Relaxed structures: AlAs0.375P0.625/Al0.375Ga0.625As on AlAs0.375P0.625(001)

Each layer is strained to the substrate's lattice, and an alloy is one quasirandom cell.

Bulk Al0.375Ga0.625As, strained in its (001) plane (Al0.375Ga0.625As), relaxed in r2SCAN+rVV10:
{"group": "Pm", "cell": {"a": 7.833, "b": 7.833, "c": 11.527, "beta": 90.0}, "sites": [["Al", "1a", 0, 0, 0.5628], ["Al", "1a", 0.4999, 0, 0.5623], ["Al", "1a", 0.9995, 0, 0.0623], ["Al", "1b", 0.0003, 0.5, 0.5631], ["Al", "2c", 0.25, 0.2502, 0.3126], ["As", "1a", 0.2498, 0, 0.9375], ["As", "1a", 0.2499, 0, 0.4375], ["As", "1a", 0.7501, 0, 0.4373], ["As", "1a", 0.7502, 0, 0.9372], ["As", "1b", 0.2499, 0.5, 0.4378], ["As", "1b", 0.2501, 0.5, 0.9378], ["As", "1b", 0.75, 0.5, 0.9374], ["As", "1b", 0.7503, 0.5, 0.4376], ["As", "2c", 0.0003, 0.2498, 0.1873], ["As", "2c", 0.4995, 0.25, 0.1871], ["As", "2c", 0.5002, 0.2497, 0.6876], ["As", "2c", 0.9999, 0.2499, 0.6879], ["Ga", "1a", 0.5004, 0, 0.0619], ["Ga", "1b", 0.5002, 0.5, 0.5628], ["Ga", "1b", 0.5005, 0.5, 0.0622], ["Ga", "1b", 0.9996, 0.5, 0.0624], ["Ga", "2c", 0.2503, 0.2502, 0.8128], ["Ga", "2c", 0.7497, 0.2503, 0.312], ["Ga", "2c", 0.7498, 0.2502, 0.8128]]}

A superlattice of the two layers (33 Al, 35 As, 15 Ga and 13 P atoms), relaxed in r2SCAN:
96
Lattice="7.8333 0 0 0 7.8333 0 0 0 33.892" pbc="T T T"
Al 7.788 0 0.662
Al 3.964 3.928 0.68
Al 7.788 3.916 0.663
Al 3.964 7.822 0.679
As 1.952 3.927 2.058
P 5.883 3.926 2.068
As 1.952 7.823 2.058
P 5.883 7.824 2.067
Al 5.878 1.958 3.405
Al 5.913 5.875 3.439
Al 1.957 1.958 3.473
Al 1.918 5.875 3.508
As 3.934 1.958 4.875
As 7.817 1.958 4.875
As 3.932 5.875 4.871
P 7.816 5.875 4.861
Al 3.922 3.92 6.31
Al 7.827 3.966 6.26
Al 3.922 7.83 6.31
Al 7.827 7.784 6.26
P 1.942 3.932 7.629
P 5.89 3.932 7.628
P 1.942 7.819 7.629
P 5.891 7.819 7.628
Al 5.921 1.959 8.94
Al 1.91 1.959 8.957
Al 1.955 5.875 9.002
Al 5.879 5.875 8.985
As 3.927 1.958 10.339
P 7.821 1.959 10.338
P 3.929 5.876 10.335
P 7.822 5.876 10.338
Al 7.792 3.919 11.68
Al 3.96 3.966 11.726
Al 3.96 7.785 11.727
Al 7.792 7.831 11.681
As 1.945 3.934 13.094
P 5.892 3.933 13.093
As 1.943 7.817 13.096
P 5.892 7.818 13.095
Al 5.879 1.96 14.42
Al 1.956 1.96 14.499
Al 5.929 5.874 14.472
Al 1.902 5.874 14.552
As 3.938 1.959 15.894
As 7.812 1.954 15.897
As 3.935 5.877 15.886
P 7.811 5.875 15.912
Ga 3.928 3.925 17.326
Ga 7.82 3.954 17.298
Ga 3.93 7.827 17.33
Al 7.823 7.791 17.298
As 1.951 3.919 18.738
As 1.949 7.83 18.74
As 5.882 3.919 18.762
As 5.887 7.83 18.764
Al 1.952 1.958 20.178
Al 5.881 1.957 20.193
Ga 1.961 5.872 20.183
Ga 5.873 5.872 20.198
As 0.004 1.957 21.63
As 3.913 1.958 21.618
As 0.004 5.876 21.632
As 3.913 5.879 21.633
Al 0.001 0.001 23.07
Al 3.915 0.006 23.069
Al 0.001 3.916 23.063
Ga 3.915 3.916 23.066
As 1.959 0 24.505
As 5.874 0 24.505
As 1.956 3.916 24.502
As 5.877 3.916 24.502
Ga 1.96 1.961 25.941
Ga 5.873 1.961 25.944
Ga 1.961 5.873 25.938
Ga 5.872 5.873 25.942
As 0.003 1.956 27.376
As 3.913 1.959 27.38
As 0.003 5.878 27.373
As 3.914 5.876 27.376
Ga 0.005 3.92 28.806
Ga 3.912 3.921 28.81
Al 0.005 7.831 28.811
Ga 3.911 7.83 28.813
As 5.877 0.005 30.237
As 5.874 3.91 30.236
As 1.956 0.005 30.26
As 1.959 3.909 30.258
Al 1.967 1.957 31.71
Al 5.866 1.957 31.678
Ga 1.96 5.872 31.692
Ga 5.874 5.873 31.66
As 3.933 1.96 33.143
As 7.817 1.958 33.119
As 3.934 5.874 33.119
As 7.817 5.874 33.117
